Relaxed surfaces of AgTe2In2Sb2Al (P-4m2)

Miller indices refer to the conventional cell with roughly a = 4.5 Å, c = 12.9 Å. A slab's termination, or an adsorbate's site, needn't be the most stable one. Unless it was free, the lattice is the bulk crystal's, which may come from another functional.

A (001) slab (1 Ag, 1 Al, 2 In, 2 Sb and 2 Te atoms), relaxed in r2SCAN+rVV10 with the first 4 atoms held:
8
Lattice="4.4926 0 0 0 4.4926 0 0 0 25.7199" pbc="T T F"
In 2.246 2.246 10.51
Sb 2.246 0 12.191
Al 0 0 13.666
Sb 0 2.246 15.14
Ag 0 0 7.404
Te 0 2.246 8.707
In 2.246 2.246 16.9
Te 2.246 0 18.52
